Relaxed structures from a DFT study of the Lomer edge dislocation in CdTe (F-43m)

They can include metastable forms and reference structures, such as a clean host or a free molecule. Learned potentials proposed many of the starting structures, and made any amorphous part.

A clean dipole's atoms and cell (140 Cd and 140 Te atoms), relaxed in r2SCAN:
280
Lattice="22.9681 -23.2822 -2.3223 22.9692 23.2822 2.3149 0 0 9.274" pbc="T T T"
Cd 23.108 -20.815 -0.023
Te 20.888 -19.099 -0.014
Te 25.469 -19.128 -0.007
Cd 23.705 -14.181 0
Cd 28.291 -14.182 0.002
Cd 19.192 -14.042 0.009
Cd 14.599 -13.877 -0.003
Te 30.67 -12.567 -0.004
Te 26.002 -12.49 -0.001
Te 12.248 -12.358 0.002
Te 16.946 -12.361 -0.004
Te 21.495 -12.428 0.001
Cd 9.933 -7.702 -0.003
Cd 14.564 -7.702 -0.004
Cd 19.12 -7.593 -0.002
Cd 23.575 -7.496 -0.006
Cd 28.181 -7.491 -0.005
Cd 32.887 -7.331 -0.006
Cd 37.547 -7.331 -0.006
Te 12.248 -6.138 -0.002
Te 7.703 -6.019 -0.002
Te 16.794 -6.019 -0.003
Te 21.273 -5.806 -0.003
Te 25.833 -5.811 -0.004
Te 30.45 -5.762 -0.005
Te 39.984 -5.762 -0.006
Te 35.217 -5.562 -0.006
Cd 9.98 -1.789 -0.001
Cd 14.517 -1.789 -0.001
Cd 6.345 -0.858 0
Cd 18.152 -0.859 -0.002
Cd 32.111 -0.878 -0.004
Cd 38.324 -0.877 -0.006
Cd 1.769 -0.847 0
Cd 22.727 -0.848 -0.003
Cd 27.411 -0.821 -0.004
Cd 43.023 -0.82 -0.006
Te 22.652 -22.403 2.315
Cd 21.193 -17.498 2.316
Cd 25.773 -17.497 2.315
Te 28.152 -15.864 2.314
Te 23.515 -15.812 2.315
Te 19.085 -15.639 2.317
Cd 12.248 -10.792 2.316
Cd 16.932 -10.798 2.314
Cd 21.502 -10.825 2.315
Cd 26.011 -10.829 2.316
Cd 30.659 -10.846 2.313
Cd 35.217 -10.844 2.313
Te 9.905 -9.262 2.314
Te 14.591 -9.262 2.313
Te 19.217 -9.181 2.31
Te 28.319 -9.161 2.318
Te 23.736 -9.113 2.321
Te 32.934 -9.065 2.31
Cd 12.248 -4.6 2.316
Cd 7.826 -4.469 2.33
Cd 16.671 -4.469 2.329
Cd 20.99 -4.183 2.308
Cd 25.548 -4.157 2.302
Cd 30.257 -4.079 2.304
Cd 40.177 -4.079 2.303
Cd 35.217 -3.863 2.335
Te 5.837 -2.499 2.298
Te 18.659 -2.499 2.297
Te 23.189 -2.451 2.322
Te 27.8 -2.457 2.318
Te 42.634 -2.457 2.315
Cd 9.528 2.297 2.343
Cd 14.969 2.296 2.342
Cd 4.776 2.47 2.318
Cd 19.721 2.47 2.316
Cd 24.357 2.467 2.295
Cd 28.917 2.473 2.304
Cd 41.517 2.474 2.302
Te 12.248 3.583 2.322
Te 7.234 4.049 2.302
Te 17.263 4.048 2.301
Te 21.995 4.154 2.312
Te 26.576 4.183 2.304
Te 30.819 4.527 2.283
Te 39.61 4.523 2.286
Te 35.216 4.814 2.337
Cd 9.972 8.916 2.319
Cd 14.525 8.916 2.319
Cd 19.175 9.101 2.322
Cd 23.761 9.101 2.319
Cd 28.274 9.24 2.325
Cd 32.866 9.405 2.313
Te 12.249 10.703 2.318
Te 16.796 10.715 2.318
Te 21.464 10.792 2.318
Te 25.971 10.854 2.318
Te 30.52 10.921 2.313
Cd 28.346 15.689 2.315
Cd 19.285 15.791 2.315
Cd 23.89 15.786 2.312
Te 21.633 17.472 2.314
Te 26.193 17.476 2.314
Te 32.572 -2.393 2.356
Te 37.862 -2.392 2.355
Te 10.098 -2.839 2.502
Te 14.399 -2.839 2.501
Cd 33.122 2.973 2.454
Cd 37.305 2.969 2.466
Te 20.889 -19.1 4.644
Te 25.47 -19.129 4.636
Cd 23.7 -14.18 4.63
Cd 28.292 -14.181 4.626
Cd 19.187 -14.041 4.624
Cd 14.598 -13.875 4.636
Te 30.671 -12.566 4.631
Te 26.001 -12.494 4.63
Te 12.248 -12.354 4.632
Te 16.943 -12.356 4.636
Te 21.49 -12.426 4.631
Cd 9.927 -7.708 4.637
Cd 14.57 -7.708 4.637
Cd 19.151 -7.613 4.634
Cd 23.585 -7.473 4.636
Cd 28.185 -7.476 4.633
Cd 32.872 -7.346 4.633
Cd 37.562 -7.346 4.632
Te 12.248 -6.169 4.636
Te 7.675 -6.051 4.636
Te 16.821 -6.051 4.636
Te 21.276 -5.792 4.634
Te 25.843 -5.787 4.634
Te 30.457 -5.748 4.633
Te 39.977 -5.747 4.631
Te 35.217 -5.6 4.632
Cd 6.383 -0.955 4.636
Cd 18.114 -0.955 4.634
Cd 10.937 -0.924 4.635
Cd 13.561 -0.925 4.635
Cd 27.135 -0.863 4.633
Cd 43.3 -0.863 4.629
Cd 1.887 -0.847 4.637
Cd 22.61 -0.848 4.634
Cd 31.725 -0.761 4.632
Cd 38.708 -0.761 4.631
Te 8.738 0.787 4.636
Te 15.759 0.787 4.635
Te 4.241 0.865 4.636
Te 20.256 0.865 4.634
Te 24.814 0.879 4.633
Te 29.297 0.89 4.633
Te 41.137 0.889 4.63
Te 33.473 1.33 4.623
Te 36.961 1.33 4.64
Cd 12.249 5.364 4.636
Cd 7.453 5.694 4.636
Cd 17.044 5.694 4.635
Cd 21.692 5.785 4.635
Cd 26.273 5.785 4.633
Cd 30.707 6.061 4.632
Cd 39.727 6.061 4.632
Cd 35.218 6.383 4.632
Te 9.948 7.176 4.636
Te 14.55 7.176 4.635
Te 19.314 7.418 4.634
Te 23.95 7.471 4.634
Te 28.38 7.644 4.633
Te 32.859 7.853 4.633
Te 37.575 7.853 4.632
Cd 16.807 12.436 4.634
Cd 21.455 12.453 4.636
Cd 25.963 12.458 4.631
Cd 30.534 12.485 4.631
Te 19.146 14.121 4.638
Te 28.249 14.102 4.627
Te 14.532 14.217 4.632
Te 23.73 14.17 4.639
Cd 21.919 19.125 4.621
Cd 26.476 19.099 4.625
Te 24.277 20.831 4.64
Cd 23.108 -20.815 4.653
Te 10.097 -2.838 6.769
Te 14.399 -2.838 6.769
Cd 33.128 2.968 6.796
Cd 37.312 2.972 6.81
Cd 26.011 -10.836 6.95
Cd 35.217 -10.847 6.95
Te 28.318 -9.164 6.947
Te 23.734 -9.12 6.947
Cd 7.826 -4.467 6.941
Cd 16.671 -4.468 6.941
Cd 35.217 -3.862 6.928
Te 23.188 -2.451 6.946
Te 27.8 -2.456 6.948
Te 42.634 -2.456 6.945
Te 32.572 -2.391 6.908
Te 37.862 -2.392 6.907
Cd 9.528 2.296 6.929
Cd 14.97 2.296 6.928
Te 12.249 3.583 6.949
Te 35.218 4.813 6.926
Cd 19.173 9.101 6.947
Cd 23.766 9.103 6.948
Cd 28.278 9.243 6.939
Te 21.465 10.789 6.95
Te 25.975 10.857 6.947
Te 22.491 -22.427 6.952
Cd 21.212 -17.479 6.952
Cd 25.787 -17.494 6.951
Te 23.533 -15.802 6.952
Te 28.15 -15.845 6.951
Te 19.115 -15.608 6.954
Cd 12.248 -10.802 6.955
Cd 16.937 -10.794 6.955
Cd 21.499 -10.834 6.954
Cd 30.657 -10.849 6.952
Te 9.907 -9.267 6.957
Te 14.59 -9.267 6.957
Te 19.221 -9.179 6.959
Te 32.933 -9.067 6.954
Cd 12.248 -4.598 6.954
Cd 20.989 -4.183 6.96
Cd 25.548 -4.156 6.964
Cd 30.257 -4.078 6.96
Cd 40.178 -4.078 6.959
Te 5.837 -2.498 6.974
Te 18.66 -2.498 6.972
Cd 4.777 2.469 6.955
Cd 19.721 2.469 6.952
Cd 24.358 2.467 6.972
Cd 28.916 2.473 6.962
Cd 41.517 2.473 6.958
Te 7.234 4.048 6.97
Te 17.263 4.048 6.969
Te 21.996 4.153 6.956
Te 26.577 4.183 6.962
Te 30.824 4.523 6.978
Te 39.615 4.526 6.98
Cd 9.972 8.917 6.952
Cd 14.526 8.917 6.952
Cd 32.867 9.408 6.952
Te 12.249 10.704 6.952
Te 16.795 10.716 6.952
Te 30.522 10.926 6.952
Cd 28.315 15.669 6.95
Cd 19.281 15.806 6.954
Cd 23.88 15.809 6.954
Te 21.622 17.495 6.953
Te 26.19 17.49 6.952
Te 8.848 0.753 9.273
Te 15.649 0.753 9.272
Te 4.159 0.88 9.274
Te 20.338 0.88 9.271
Te 24.973 0.855 9.271
Te 29.682 0.902 9.27
Te 40.752 0.902 9.268
Te 33.796 1.502 9.265
Te 36.636 1.502 9.273
Cd 12.249 5.352 9.272
Cd 7.455 5.729 9.273
Cd 17.043 5.729 9.272
Cd 21.678 5.789 9.27
Cd 26.253 5.803 9.27
Cd 30.69 6.139 9.266
Cd 39.745 6.139 9.271
Cd 35.217 6.308 9.268
Te 9.958 7.183 9.273
Te 14.54 7.183 9.272
Te 19.315 7.437 9.271
Te 23.933 7.481 9.27
Te 28.35 7.674 9.268
Te 37.542 7.85 9.268
Te 32.893 7.85 9.268
Cd 16.809 12.434 9.273
Cd 21.454 12.447 9.269
Cd 25.967 12.448 9.271
Cd 30.529 12.488 9.271
Te 19.148 14.119 9.268
Te 28.245 14.104 9.275
Te 14.533 14.215 9.276
Te 23.732 14.162 9.265
Cd 21.918 19.127 9.283
Cd 26.476 19.099 9.278
Te 24.278 20.831 9.264

A clean dipole's atoms and cell (140 Cd and 140 Te atoms), relaxed in r2SCAN:
280
Lattice="25.2471 -23.0811 -2.3588 20.9564 23.0811 2.2755 0 0 9.274" pbc="T T T"
Te 23.125 -7.438 -0.052
Cd 21.228 -2.776 -0.132
Cd 25.76 -2.469 -0.063
Cd 43.858 -2.455 -0.066
Cd 39.177 -2.424 -0.054
Te 23.435 -0.848 -0.086
Te 41.534 -0.819 -0.067
Cd 25.277 -22.256 -0.028
Te 22.963 -20.614 -0.027
Cd 20.724 -15.682 -0.024
Cd 25.346 -15.692 -0.033
Cd 29.981 -15.697 -0.039
Te 27.67 -14.053 -0.044
Te 18.446 -13.996 -0.024
Te 23.046 -14.034 -0.036
Te 32.289 -14.037 -0.039
Cd 11.515 -9.083 0.006
Cd 16.149 -9.089 -0.008
Cd 20.806 -9.09 -0.032
Cd 25.416 -9.108 -0.035
Cd 30.027 -9.1 -0.039
Cd 34.629 -9.075 -0.033
Te 18.484 -7.452 -0.02
Te 9.226 -7.404 0.011
Te 13.838 -7.441 0.011
Te 27.725 -7.441 -0.026
Te 32.324 -7.421 -0.037
Te 36.941 -7.42 -0.025
Cd 6.893 -2.475 0.008
Cd 11.413 -2.52 0.028
Cd 30.258 -2.522 0.007
Cd 34.58 -2.529 -0.015
Te 13.703 -0.854 0.047
Te 4.603 -0.812 0.009
Te 9.184 -0.801 0.012
Te 28.026 -0.774 -0.024
Te 36.834 -0.796 -0.034
Cd 15.872 -2.829 0.087
Te 17.185 -0.388 0.208
Cd 23.132 0.825 2.215
Cd 36.864 0.994 2.249
Cd 37.085 7.446 2.245
Cd 23.248 7.504 2.23
Cd 22.995 -18.973 2.292
Cd 27.625 -18.974 2.288
Te 20.694 -17.321 2.296
Te 25.316 -17.328 2.287
Te 29.942 -17.325 2.286
Cd 13.818 -12.375 2.313
Cd 18.448 -12.375 2.305
Cd 23.062 -12.4 2.283
Cd 27.699 -12.419 2.272
Cd 32.314 -12.399 2.278
Te 25.394 -10.769 2.262
Te 30.003 -10.752 2.269
Te 16.138 -10.726 2.308
Te 20.772 -10.728 2.288
Te 34.614 -10.729 2.272
Cd 9.227 -5.774 2.336
Cd 18.524 -5.822 2.294
Cd 23.176 -5.801 2.27
Cd 27.761 -5.762 2.27
Cd 32.35 -5.819 2.302
Cd 36.956 -5.734 2.262
Te 20.853 -4.172 2.28
Te 6.928 -4.108 2.33
Te 25.474 -4.106 2.257
Te 30.096 -4.101 2.325
Te 34.612 -4.096 2.312
Te 39.255 -4.088 2.255
Cd 4.663 0.824 2.33
Cd 9.291 0.831 2.338
Cd 41.597 0.823 2.251
Cd 13.917 0.856 2.332
Cd 27.907 1.019 2.266
Te 30.357 2.321 2.297
Te 34.442 2.335 2.286
Te 2.35 2.469 2.328
Te 6.976 2.474 2.331
Te 11.591 2.495 2.338
Te 20.823 2.517 2.294
Te 25.47 2.478 2.259
Te 39.293 2.473 2.252
Cd 9.357 7.399 2.325
Cd 13.973 7.431 2.307
Cd 32.448 7.415 2.279
Cd 18.586 7.462 2.285
Cd 27.81 7.454 2.254
Te 11.654 9.075 2.315
Te 16.27 9.103 2.298
Te 20.903 9.11 2.28
Te 30.14 9.078 2.278
Te 34.764 9.077 2.27
Te 25.542 9.153 2.257
Cd 14.016 14.016 2.322
Cd 18.624 14.036 2.299
Cd 23.249 14.035 2.287
Cd 27.866 14.029 2.282
Te 16.31 15.687 2.3
Te 20.935 15.687 2.292
Te 25.56 15.686 2.285
Cd 23.247 20.617 2.286
Te 20.938 22.264 2.289
Cd 13.799 -5.869 2.37
Te 11.547 -4.138 2.354
Te 16.105 2.687 2.441
Te 16.145 -4.273 2.456
Cd 18.377 0.985 2.479
Cd 30.084 4.134 4.402
Cd 34.778 4.133 4.396
Te 27.746 -0.767 4.545
Te 37.007 -0.771 4.539
Cd 20.971 4.317 4.469
Cd 25.288 -22.258 4.61
Te 22.976 -20.613 4.612
Cd 20.715 -15.674 4.611
Cd 25.341 -15.687 4.604
Cd 29.97 -15.688 4.604
Te 18.412 -14.02 4.619
Te 23.039 -14.031 4.606
Te 27.661 -14.04 4.601
Te 32.278 -14.027 4.602
Cd 11.483 -9.121 4.65
Cd 16.161 -9.093 4.626
Cd 20.814 -9.088 4.606
Cd 25.449 -9.137 4.573
Cd 30.029 -9.13 4.593
Cd 34.654 -9.104 4.593
Te 18.492 -7.458 4.615
Te 23.16 -7.475 4.561
Te 27.744 -7.452 4.562
Te 32.335 -7.47 4.593
Te 9.215 -7.416 4.647
Te 36.937 -7.413 4.563
Cd 6.964 -2.465 4.649
Cd 20.886 -2.454 4.569
Cd 25.461 -2.452 4.577
Cd 34.765 -2.452 4.639
Cd 39.29 -2.45 4.578
Cd 43.911 -2.46 4.572
Te 18.537 -0.856 4.615
Te 4.652 -0.818 4.647
Te 23.161 -0.788 4.577
Te 41.604 -0.81 4.578
Cd 7.008 4.114 4.649
Cd 25.529 4.132 4.57
Cd 39.326 4.111 4.574
Te 27.811 5.816 4.565
Te 32.435 5.771 4.582
Te 37.061 5.808 4.559
Te 18.581 5.853 4.616
Te 23.292 5.894 4.558
Cd 11.684 10.709 4.632
Cd 16.306 10.723 4.628
Cd 20.921 10.741 4.604
Cd 25.54 10.741 4.608
Cd 30.142 10.71 4.593
Te 13.99 12.369 4.63
Te 18.605 12.392 4.616
Te 23.229 12.395 4.604
Te 27.852 12.391 4.599
Te 32.461 12.354 4.593
Cd 16.32 17.333 4.614
Cd 20.943 17.334 4.605
Cd 25.569 17.326 4.603
Te 18.63 18.983 4.611
Te 23.259 18.978 4.605
Te 13.811 -7.499 4.672
Cd 11.596 -2.466 4.658
Cd 16.181 -2.455 4.661
Cd 29.978 -2.459 4.658
Te 9.284 -0.819 4.651
Te 13.904 -0.796 4.661
Cd 11.636 4.123 4.666
Te 9.318 5.769 4.651
Te 13.877 5.874 4.677
Te 32.375 -0.883 4.827
Cd 16.206 4.295 4.761
Cd 32.416 1.488 6.324
Cd 18.775 1.003 6.727
Te 20.867 -4.249 6.793
Te 21.044 2.705 6.787
Cd 22.999 -18.971 6.93
Cd 27.631 -18.975 6.923
Te 20.696 -17.317 6.928
Te 25.321 -17.329 6.922
Te 29.952 -17.333 6.917
Cd 18.456 -12.368 6.927
Cd 23.076 -12.39 6.923
Cd 27.689 -12.407 6.921
Cd 32.308 -12.393 6.921
Te 16.143 -10.725 6.947
Te 20.78 -10.725 6.923
Te 25.397 -10.74 6.915
Te 29.998 -10.744 6.923
Te 34.602 -10.711 6.926
Cd 27.686 -5.863 6.899
Cd 18.497 -5.827 6.938
Cd 23.203 -5.845 6.872
Cd 32.35 -5.819 6.89
Cd 37.047 -5.837 6.91
Te 16.165 -4.196 6.934
Te 30.018 -4.195 6.92
Te 34.697 -4.198 6.9
Te 25.471 -4.116 6.895
Te 39.264 -4.087 6.906
Cd 27.847 0.814 6.891
Cd 36.973 0.802 6.889
Cd 41.604 0.838 6.896
Cd 23.227 0.874 6.906
Te 16.322 2.504 6.945
Te 25.553 2.503 6.907
Te 39.292 2.472 6.902
Te 30.011 2.661 6.91
Te 34.825 2.659 6.903
Cd 27.848 7.41 6.915
Cd 32.442 7.398 6.898
Cd 37.04 7.407 6.905
Cd 18.61 7.461 6.948
Cd 23.228 7.458 6.926
Te 20.917 9.113 6.93
Te 25.549 9.097 6.919
Te 30.145 9.076 6.912
Te 34.749 9.073 6.907
Cd 14.009 14.022 6.935
Cd 18.614 14.041 6.929
Cd 23.231 14.042 6.916
Cd 27.853 14.03 6.913
Te 16.301 15.696 6.937
Te 20.922 15.694 6.924
Te 25.548 15.686 6.919
Cd 23.29 20.617 6.924
Te 20.98 22.265 6.925
Cd 13.821 -12.374 6.951
Cd 9.234 -5.774 6.96
Cd 13.833 -5.822 6.952
Te 6.93 -4.113 6.963
Te 11.551 -4.129 6.965
Cd 4.681 0.826 6.963
Cd 9.337 0.836 6.962
Cd 14.011 0.813 7.02
Te 2.362 2.466 6.964
Te 7.004 2.466 6.961
Te 11.667 2.465 6.972
Cd 9.345 7.41 6.966
Cd 13.944 7.487 7.002
Te 11.625 9.108 6.974
Te 16.282 9.099 6.955
Cd 32.396 -1.676 7.619
Te 19.911 -0.333 9.024
Cd 20.891 4.142 9.232
Cd 39.326 4.129 9.218
Cd 25.516 4.151 9.234
Te 23.207 5.807 9.233
Te 27.833 5.782 9.241
Te 32.425 5.791 9.233
Te 37.025 5.777 9.229
Cd 30.144 10.703 9.235
Cd 20.919 10.756 9.244
Cd 25.548 10.772 9.207
Te 32.46 12.348 9.249
Te 23.228 12.408 9.235
Te 27.866 12.401 9.232
Cd 20.949 17.326 9.248
Cd 25.571 17.322 9.238
Te 23.261 18.975 9.242
Cd 7.02 4.105 9.28
Cd 11.646 4.122 9.28
Cd 16.279 4.133 9.278
Te 9.329 5.764 9.279
Te 13.952 5.786 9.27
Te 18.581 5.803 9.254
Cd 11.672 10.737 9.293
Cd 16.295 10.751 9.26
Te 13.977 12.396 9.265
Te 18.603 12.404 9.25
Cd 16.329 17.336 9.26
Te 18.64 18.981 9.251
Cd 30.135 4.1 9.437
Cd 34.711 4.106 9.426

A clean dipole's atoms and cell (140 Cd and 140 Te atoms), relaxed in r2SCAN:
280
Lattice="23.2242 -23.1451 -2.3185 23.0123 23.1451 2.3185 0 0 9.274" pbc="T T T"
Cd 19.531 -15.726 -0.055
Te 17.257 -14.075 -0.102
Cd 39.064 -2.526 -0.084
Te 41.403 -0.841 -0.057
Cd 23.392 -22.344 -0.015
Te 21.136 -20.653 -0.034
Te 25.709 -20.624 -0.003
Cd 24.148 -15.702 -0.011
Cd 28.741 -15.69 0.011
Te 21.849 -14.071 -0.023
Te 26.467 -13.995 0.011
Te 31.113 -14.043 0.02
Cd 19.767 -9.275 -0.047
Cd 15.153 -9.181 -0.043
Cd 10.489 -9.133 -0.034
Cd 24.384 -9.111 0.009
Cd 33.669 -9.005 0.028
Cd 29.019 -8.919 0.046
Te 12.835 -7.615 -0.045
Te 17.487 -7.648 -0.029
Te 22.021 -7.574 -0.018
Te 8.242 -7.466 0.009
Te 36.021 -7.303 0.024
Cd 15.058 -2.907 -0.001
Cd 19.339 -2.78 -0.028
Cd 10.92 -2.664 -0.01
Cd 6.534 -2.484 0.003
Cd 23.7 -2.53 0.037
Cd 43.659 -2.543 -0.021
Te 4.296 -0.782 -0.002
Te 8.814 -0.791 -0.019
Te 21.385 -0.835 0.037
Te 26.633 -7.343 0.059
Te 31.373 -7.189 0.073
Cd 34.689 -2.662 0.053
Cd 28.333 -2.315 0.14
Te 25.883 -0.729 0.076
Te 17.169 -1.076 0.252
Te 30.355 -0.209 0.344
Cd 32.563 1.743 0.762
Te 35.127 2.56 1.798
Cd 37.308 0.808 2.094
Cd 37.944 7.47 2.125
Cd 17.38 -12.466 2.219
Te 38.656 -4.157 2.233
Te 39.602 2.502 2.21
Cd 21.534 -19.031 2.284
Cd 26.126 -19.007 2.317
Te 19.274 -17.353 2.257
Te 23.853 -17.331 2.307
Te 28.471 -17.323 2.332
Cd 22.032 -12.451 2.298
Cd 31.235 -12.363 2.336
Cd 12.792 -12.279 2.256
Cd 26.651 -12.342 2.33
Te 19.707 -10.869 2.272
Te 15.143 -10.772 2.264
Te 24.318 -10.744 2.329
Te 33.619 -10.725 2.341
Cd 12.801 -6.071 2.29
Cd 17.47 -6.064 2.288
Cd 21.962 -5.982 2.312
Cd 8.383 -5.851 2.323
Te 15.134 -4.53 2.277
Te 19.674 -4.364 2.294
Te 10.687 -4.254 2.322
Te 6.195 -4.105 2.325
Cd 12.998 -0.19 2.324
Cd 20.472 0.714 2.333
Cd 4.742 0.825 2.321
Cd 9.282 0.792 2.32
Cd 41.833 0.782 2.26
Te 11.717 2.362 2.327
Te 7.063 2.537 2.326
Cd 14.901 6.964 2.334
Cd 10.158 7.333 2.329
Cd 19.634 7.289 2.341
Cd 33.451 7.763 2.289
Te 12.626 8.848 2.331
Te 17.191 8.808 2.329
Te 31.13 9.314 2.321
Te 35.795 9.272 2.265
Cd 19.731 13.926 2.319
Cd 15.059 14.013 2.325
Cd 24.341 14.086 2.342
Cd 28.93 14.101 2.34
Te 17.457 15.632 2.287
Te 22.023 15.682 2.321
Te 26.657 15.744 2.332
Cd 25.005 20.641 2.319
Te 22.751 22.329 2.303
Te 28.966 -10.613 2.356
Cd 26.527 -5.68 2.382
Cd 36.131 -5.619 2.373
Cd 31.353 -5.448 2.376
Te 24.107 -4.148 2.358
Te 28.822 -3.942 2.44
Cd 25.016 0.796 2.384
Te 17.93 2.06 2.353
Te 22.67 2.499 2.354
Te 26.971 2.8 2.44
Cd 24.254 7.569 2.39
Te 21.869 9.08 2.353
Te 26.496 9.285 2.405
Te 33.844 -3.749 2.498
Cd 28.831 7.728 2.477
Cd 29.319 1.272 2.577
Te 31.22 3.338 2.648
Cd 35.431 4.201 4.161
Te 17.114 -1.066 4.283
Te 36.906 -0.784 4.425
Te 37.758 5.83 4.414
Te 17.253 -14.078 4.528
Cd 39.979 4.123 4.537
Cd 23.431 -22.343 4.626
Te 21.176 -20.652 4.604
Cd 19.525 -15.729 4.577
Cd 24.144 -15.701 4.628
Cd 28.735 -15.68 4.647
Te 21.844 -14.073 4.612
Te 26.459 -13.99 4.649
Cd 19.766 -9.272 4.593
Cd 15.144 -9.195 4.584
Cd 10.492 -9.139 4.625
Te 17.478 -7.656 4.596
Te 12.835 -7.616 4.626
Te 22.024 -7.579 4.636
Te 8.242 -7.474 4.63
Te 36.037 -7.371 4.635
Cd 15.02 -2.956 4.572
Cd 19.298 -2.763 4.596
Cd 39.111 -2.575 4.554
Cd 6.546 -2.482 4.645
Cd 43.672 -2.536 4.611
Te 4.306 -0.781 4.645
Te 21.351 -0.829 4.649
Te 41.416 -0.836 4.581
Cd 17.524 3.769 4.585
Te 14.908 5.235 4.648
Te 19.769 5.613 4.65
Te 33.554 6.242 4.647
Cd 17.239 10.508 4.644
Cd 31.146 10.915 4.629
Te 14.972 12.296 4.632
Te 19.54 12.278 4.642
Te 33.489 12.439 4.611
Cd 17.711 17.274 4.599
Cd 22.322 17.303 4.643
Cd 26.908 17.365 4.65
Te 20.05 18.982 4.616
Te 24.634 19.019 4.64
Te 31.106 -14.03 4.659
Cd 24.39 -9.112 4.655
Cd 33.646 -9.02 4.664
Cd 29.022 -8.92 4.673
Te 26.637 -7.341 4.698
Te 31.369 -7.184 4.685
Cd 10.932 -2.664 4.655
Cd 23.663 -2.531 4.676
Te 8.829 -0.788 4.665
Te 25.846 -0.737 4.696
Cd 12.214 3.838 4.744
Cd 7.537 4.129 4.657
Cd 22.223 4.111 4.663
Te 9.976 5.685 4.653
Te 24.388 5.949 4.702
Cd 12.65 10.558 4.653
Cd 21.898 10.711 4.675
Cd 26.491 10.929 4.684
Te 24.153 12.469 4.664
Te 28.832 12.494 4.652
Cd 28.337 -2.312 4.756
Cd 34.258 -1.881 4.831
Cd 26.721 4.37 4.76
Te 28.91 6.135 4.799
Te 13.121 -0.969 4.932
Te 30.158 -0.132 4.936
Cd 31.301 4.732 5.155
Cd 32.966 0.722 5.713
Te 35.219 2.561 6.467
Cd 37.401 0.839 6.689
Cd 37.937 7.465 6.728
Cd 21.533 -19.03 6.926
Te 19.278 -17.346 6.899
Te 23.852 -17.331 6.944
Cd 17.375 -12.476 6.853
Cd 22.028 -12.452 6.933
Cd 12.809 -12.27 6.923
Te 19.702 -10.874 6.908
Te 15.154 -10.762 6.911
Cd 17.46 -6.092 6.919
Cd 12.865 -6 6.928
Cd 21.938 -5.953 6.945
Cd 36.164 -5.674 6.926
Te 15.197 -4.468 6.932
Te 19.635 -4.339 6.917
Te 38.657 -4.159 6.883
Te 33.835 -3.872 6.938
Cd 17.112 -0.341 6.907
Cd 41.888 0.77 6.902
Te 39.68 2.514 6.866
Te 31.125 9.335 6.95
Te 35.828 9.312 6.908
Te 17.459 15.639 6.925
Te 22.763 22.332 6.944
Cd 26.126 -19.007 6.954
Te 28.471 -17.323 6.961
Cd 31.235 -12.359 6.983
Cd 26.66 -12.342 6.971
Te 24.32 -10.753 6.967
Te 33.621 -10.722 6.986
Te 28.97 -10.604 6.994
Cd 8.365 -5.883 6.953
Cd 26.525 -5.676 7.021
Cd 31.291 -5.504 7.026
Te 10.664 -4.293 6.956
Te 6.194 -4.112 6.96
Te 24.102 -4.146 6.992
Cd 20.675 0.724 6.987
Cd 4.805 0.833 6.96
Cd 25.13 0.809 7.012
Cd 9.506 0.857 6.965
Te 12.028 2.149 6.959
Te 18.19 2.296 6.974
Te 2.53 2.514 6.953
Te 7.165 2.493 6.962
Te 22.803 2.549 6.993
Cd 14.911 6.959 6.968
Cd 10.144 7.346 6.969
Cd 19.602 7.257 6.986
Cd 24.231 7.557 7.015
Cd 28.762 7.838 7.012
Cd 33.483 7.835 6.975
Te 12.626 8.843 6.97
Te 17.184 8.813 6.969
Te 21.841 9.06 6.988
Te 26.424 9.341 7.009
Cd 19.732 13.933 6.958
Cd 15.092 13.977 6.953
Cd 24.354 14.072 6.994
Cd 28.929 14.093 6.968
Te 22.035 15.673 6.963
Te 26.66 15.741 6.969
Cd 25.016 20.641 6.958
Te 28.813 -3.929 7.081
Te 27.086 2.818 7.1
Cd 29.368 1.226 7.346
Te 31.586 2.969 7.383
Cd 35.48 4.235 8.8
Te 13.1 -0.969 8.994
Te 36.804 -0.791 9.048
Te 37.77 5.872 9.055
Cd 12.213 3.829 9.183
Cd 39.976 4.144 9.189
Te 33.474 6.189 9.234
Cd 17.712 17.276 9.244
Te 20.046 18.988 9.248
Cd 7.536 4.128 9.269
Cd 22.184 4.103 9.317
Te 14.896 5.233 9.291
Te 19.732 5.597 9.317
Te 9.976 5.681 9.28
Te 24.325 5.962 9.345
Te 28.718 6.276 9.349
Cd 17.239 10.514 9.289
Cd 12.654 10.561 9.285
Cd 21.909 10.711 9.299
Cd 31.124 10.901 9.277
Te 14.972 12.305 9.285
Te 19.547 12.276 9.275
Te 24.181 12.446 9.312
Te 33.479 12.415 9.254
Te 28.829 12.501 9.295
Cd 22.317 17.31 9.275
Cd 26.905 17.365 9.285
Te 24.632 19.019 9.275
Cd 17.486 3.742 9.369
Cd 26.643 4.376 9.402
Cd 26.52 10.888 9.361
Cd 31.048 4.863 9.556
